Relaxed structures from a DFT study of a free-standing (101) film of 8 cation layers cut from polar orthorhombic (Pca21) Hf0.5Zr0.5O2; polar axis c, Hf and Zr in alternate planes, at -3% biaxial strain, with 1 × (OH⁻ added on the positive face and H⁺ added on the negative face) per 35 Å² cell

They can include metastable forms, forms that only their symmetry keeps from distorting, and reference structures, such as a clean host or a free molecule. Many lattices were held, and may come from another functional. Learned potentials proposed many of the starting structures, and made any amorphous part.

A film (2 H, 8 Hf, 33 O and 8 Zr atoms), relaxed in r2SCAN+rVV10:
51
Lattice="4.8875 0 0 0 7.0851 0 0 0 29.2" pbc="T T F"
H 3.897 1.467 7.009
O 1.708 5.797 7.21
O 4.231 0.979 7.767
O 1.949 2.234 7.901
Zr 1.189 4.16 8.214
Hf 1.234 0.346 8.287
O 4.138 3.882 8.487
O 0.541 5.916 9.499
Zr 3.533 2.164 9.696
O 2.722 0.135 9.785
O 2.121 3.82 9.986
O 0.476 1.431 10.09
Hf 3.653 5.361 10.25
O 4.422 3.758 11.142
Zr 1.321 0.214 11.638
O 2.719 1.861 11.702
O 2.21 5.372 11.859
O 4.401 6.451 11.923
Hf 1.325 3.465 11.998
O 0.433 1.82 12.837
O 2.174 0.037 13.629
Zr 3.553 5.426 13.589
O 2.669 3.467 13.704
O 0.443 4.492 13.721
Hf 3.571 1.609 13.787
O 4.471 7.059 14.68
Zr 1.323 3.566 15.433
O 4.463 2.587 15.543
O 2.682 5.271 15.514
O 2.22 1.627 15.568
Hf 1.303 6.869 15.68
O 0.378 5.197 16.505
Zr 3.56 1.736 17.256
O 0.405 0.724 17.424
O 2.219 3.429 17.361
Hf 3.566 5.01 17.543
O 2.662 6.871 17.456
O 4.535 3.337 18.343
Zr 1.325 6.938 19.148
O 2.647 1.616 19.24
O 2.242 5.003 19.32
O 4.458 5.97 19.295
Hf 1.245 3.218 19.533
O 0.34 1.454 20.217
Zr 3.575 5.101 21.01
Hf 3.492 1.35 21.094
O 0.369 4.162 21.08
O 2.218 6.866 21.095
O 2.763 3.171 21.373
H 0.504 6.761 22.175
O 4.419 6.779 22.191
